Relaxed structures from a DFT study of MoOI adsorbed on Mo(321)

They can include metastable forms and reference structures, such as a clean host or a free molecule. Learned potentials proposed many of the starting structures, and made any amorphous part.

A slab (IMo67O), relaxed in rev-vdW-DF2 with the first 30 atoms held:
69
Lattice="9.9571 0 0 -1.9914 11.1768 0 0 0 22.5" pbc="T T F"
Mo 0 0 6
Mo 7.966 1.863 6
Mo 5.974 3.726 6
Mo 3.983 5.588 6
Mo 1.991 7.451 6
Mo 0 9.314 6
Mo 2.987 0.532 6.841
Mo 0.996 2.395 6.841
Mo 8.961 4.258 6.841
Mo 6.97 6.121 6.841
Mo 4.978 7.983 6.841
Mo 2.987 9.846 6.841
Mo 5.974 1.065 7.683
Mo 3.983 2.927 7.683
Mo 1.991 4.79 7.683
Mo 0 6.653 7.683
Mo 7.966 8.516 7.683
Mo 5.974 10.379 7.683
Mo 8.961 1.597 8.525
Mo 6.97 3.46 8.525
Mo 4.978 5.322 8.525
Mo 2.987 7.185 8.525
Mo 0.996 9.048 8.525
Mo -0.996 10.911 8.525
Mo 3.983 0.266 9.366
Mo 1.991 2.129 9.366
Mo 0 3.992 9.366
Mo 7.966 5.854 9.366
Mo 5.974 7.717 9.366
Mo 3.983 9.58 9.366
Mo 6.978 0.8 10.225
Mo 4.998 2.662 10.223
Mo 3.007 4.518 10.227
Mo 1.022 6.381 10.219
Mo -0.976 8.236 10.212
Mo 6.973 10.105 10.175
Mo 0.015 1.305 11.032
Mo 0.041 10.635 11.047
Mo 8.01 3.178 11.07
Mo 6.016 5.033 11.08
Mo 4.029 6.894 11.08
Mo 2.031 8.76 11.07
Mo 3.026 1.841 11.912
Mo 1.026 3.698 11.919
Mo -0.949 5.572 11.908
Mo 7.001 7.437 11.918
Mo 5.004 9.31 11.865
Mo 3.039 11.168 11.893
Mo 7.978 9.856 12.689
Mo 7.963 0.513 12.755
Mo 5.992 2.403 12.785
Mo 3.991 4.226 12.793
Mo 2.019 6.096 12.78
Mo 0.047 7.969 12.827
Mo 0.93 1.041 13.536
Mo 8.922 2.974 13.477
Mo 6.945 4.809 13.502
Mo 4.979 6.69 13.494
Mo 3.025 8.51 13.493
Mo 1.014 10.354 13.507
Mo 3.96 1.534 14.241
Mo 3.992 10.862 14.228
Mo 1.925 3.469 14.262
Mo -0.035 5.31 14.26
Mo 8.022 7.18 14.293
Mo 5.966 9.074 14.328
Mo -1.075 9.878 14.97
O 7.427 8.596 15.659
I 1.869 1.273 16.302

A slab (IMo67O), relaxed in rev-vdW-DF2 with the first 30 atoms held:
69
Lattice="9.9571 0 0 -1.9914 11.1768 0 0 0 22.5" pbc="T T F"
Mo 0 0 6
Mo 7.966 1.863 6
Mo 5.974 3.726 6
Mo 3.983 5.588 6
Mo 1.991 7.451 6
Mo 0 9.314 6
Mo 2.987 0.532 6.841
Mo 0.996 2.395 6.841
Mo 8.961 4.258 6.841
Mo 6.97 6.121 6.841
Mo 4.978 7.983 6.841
Mo 2.987 9.846 6.841
Mo 5.974 1.065 7.683
Mo 3.983 2.927 7.683
Mo 1.991 4.79 7.683
Mo 0 6.653 7.683
Mo 7.966 8.516 7.683
Mo 5.974 10.379 7.683
Mo 8.961 1.597 8.525
Mo 6.97 3.46 8.525
Mo 4.978 5.322 8.525
Mo 2.987 7.185 8.525
Mo 0.996 9.048 8.525
Mo -0.996 10.911 8.525
Mo 3.983 0.266 9.366
Mo 1.991 2.129 9.366
Mo 0 3.992 9.366
Mo 7.966 5.854 9.366
Mo 5.974 7.717 9.366
Mo 3.983 9.58 9.366
Mo 6.995 0.793 10.22
Mo 4.998 2.648 10.212
Mo 2.99 4.517 10.175
Mo 1.003 6.389 10.225
Mo -0.976 8.251 10.222
Mo 6.989 10.107 10.227
Mo 6.015 5.047 11.047
Mo 3.997 6.894 11.032
Mo 0.046 1.306 11.081
Mo 8.005 3.172 11.071
Mo 2.035 8.767 11.07
Mo 0.041 10.622 11.08
Mo 3.017 1.85 11.918
Mo 1.02 3.722 11.865
Mo -0.944 5.581 11.893
Mo 7.009 7.43 11.912
Mo 5.008 9.288 11.919
Mo 3.032 11.161 11.909
Mo 3.993 4.268 12.689
Mo 7.992 0.508 12.781
Mo 6.02 2.381 12.827
Mo 1.988 6.102 12.754
Mo 0.017 7.992 12.785
Mo 7.973 9.815 12.793
Mo 0.995 1.103 13.494
Mo 8.998 2.923 13.493
Mo 6.986 4.765 13.508
Mo 4.911 6.631 13.535
Mo 2.946 8.562 13.477
Mo 0.969 10.398 13.502
Mo 0.008 5.275 14.228
Mo 7.942 7.124 14.241
Mo 4.036 1.593 14.293
Mo 1.982 3.487 14.329
Mo 5.906 9.057 14.262
Mo 3.948 10.9 14.261
Mo 4.897 4.295 14.971
O 3.445 3.011 15.659
I 5.851 6.859 16.303

A slab (IMo67O), relaxed in rev-vdW-DF2 with the first 30 atoms held:
69
Lattice="9.9571 0 0 -1.9914 11.1768 0 0 0 22.5" pbc="T T F"
Mo 0 0 6
Mo 7.966 1.863 6
Mo 5.974 3.726 6
Mo 3.983 5.588 6
Mo 1.991 7.451 6
Mo 0 9.314 6
Mo 2.987 0.532 6.841
Mo 0.996 2.395 6.841
Mo 8.961 4.258 6.841
Mo 6.97 6.121 6.841
Mo 4.978 7.983 6.841
Mo 2.987 9.846 6.841
Mo 5.974 1.065 7.683
Mo 3.983 2.927 7.683
Mo 1.991 4.79 7.683
Mo 0 6.653 7.683
Mo 7.966 8.516 7.683
Mo 5.974 10.379 7.683
Mo 8.961 1.597 8.525
Mo 6.97 3.46 8.525
Mo 4.978 5.322 8.525
Mo 2.987 7.185 8.525
Mo 0.996 9.048 8.525
Mo -0.996 10.911 8.525
Mo 3.983 0.266 9.366
Mo 1.991 2.129 9.366
Mo 0 3.992 9.366
Mo 7.966 5.854 9.366
Mo 5.974 7.717 9.366
Mo 3.983 9.58 9.366
Mo 6.99 0.798 10.214
Mo 5.003 2.652 10.213
Mo 3.003 4.516 10.222
Mo 0.995 6.375 10.177
Mo -0.983 8.251 10.223
Mo 6.99 10.105 10.218
Mo 4.014 6.908 11.019
Mo 0.04 1.305 11.071
Mo 8.003 3.184 11.084
Mo 6.016 5.03 11.076
Mo 2.023 8.756 11.066
Mo 0.039 10.627 11.064
Mo 3.027 1.835 11.909
Mo 1.02 3.713 11.916
Mo -0.978 5.595 11.884
Mo 7.008 7.429 11.902
Mo 5.015 9.3 11.912
Mo 3.024 11.153 11.912
Mo 1.992 6.131 12.718
Mo 7.991 0.514 12.763
Mo 5.993 2.389 12.777
Mo 4.022 4.232 12.781
Mo 0.016 7.992 12.753
Mo 7.975 9.835 12.793
Mo 0.965 1.067 13.493
Mo 8.966 2.961 13.491
Mo 7.003 4.743 13.544
Mo 4.955 6.673 13.505
Mo 2.952 8.534 13.549
Mo 0.962 10.406 13.496
Mo 7.971 7.148 14.23
Mo 5.926 9.109 14.247
Mo 3.959 10.878 14.233
Mo 3.938 1.58 14.25
Mo 2.04 3.432 14.286
Mo -0.018 5.343 14.346
Mo 2.906 5.976 14.943
O 1.397 4.825 15.692
I 6.042 5.962 16.055

A slab (IMo67O), relaxed in rev-vdW-DF2 with the first 30 atoms held:
69
Lattice="9.9571 0 0 -1.9914 11.1768 0 0 0 22.5" pbc="T T F"
Mo 0 0 6
Mo 7.966 1.863 6
Mo 5.974 3.726 6
Mo 3.983 5.588 6
Mo 1.991 7.451 6
Mo 0 9.314 6
Mo 2.987 0.532 6.841
Mo 0.996 2.395 6.841
Mo 8.961 4.258 6.841
Mo 6.97 6.121 6.841
Mo 4.978 7.983 6.841
Mo 2.987 9.846 6.841
Mo 5.974 1.065 7.683
Mo 3.983 2.927 7.683
Mo 1.991 4.79 7.683
Mo 0 6.653 7.683
Mo 7.966 8.516 7.683
Mo 5.974 10.379 7.683
Mo 8.961 1.597 8.525
Mo 6.97 3.46 8.525
Mo 4.978 5.322 8.525
Mo 2.987 7.185 8.525
Mo 0.996 9.048 8.525
Mo -0.996 10.911 8.525
Mo 3.983 0.266 9.366
Mo 1.991 2.129 9.366
Mo 0 3.992 9.366
Mo 7.966 5.854 9.366
Mo 5.974 7.717 9.366
Mo 3.983 9.58 9.366
Mo 6.978 0.8 10.198
Mo 4.993 2.667 10.207
Mo 3.01 4.52 10.234
Mo 1.02 6.381 10.216
Mo -0.978 8.246 10.212
Mo 6.983 10.092 10.193
Mo 7.996 3.165 11.046
Mo 0.054 1.323 11.062
Mo 6.018 5.022 11.088
Mo 4.032 6.891 11.079
Mo 2.023 8.749 11.07
Mo 0.037 10.627 11.054
Mo 3.029 1.858 11.911
Mo 1.044 3.73 11.901
Mo -0.967 5.578 11.909
Mo 6.991 7.434 11.923
Mo 4.988 9.292 11.925
Mo 3 11.164 11.862
Mo 8.027 0.482 12.682
Mo 5.997 2.352 12.823
Mo 4.013 4.258 12.783
Mo 2.001 6.108 12.794
Mo 0.013 7.966 12.758
Mo 7.979 9.821 12.756
Mo 1.009 1.034 13.472
Mo 8.974 2.951 13.504
Mo 6.957 4.805 13.518
Mo 4.974 6.689 13.505
Mo 2.948 8.492 13.477
Mo 0.955 10.412 13.487
Mo 1.976 3.407 14.221
Mo 7.938 7.168 14.241
Mo 3.998 1.559 14.294
Mo -0.054 5.403 14.284
Mo 5.97 9.188 14.315
Mo 3.788 10.836 14.309
Mo 7.357 1.558 14.923
O 5.4 10.72 15.561
I -0.113 3.347 16.286
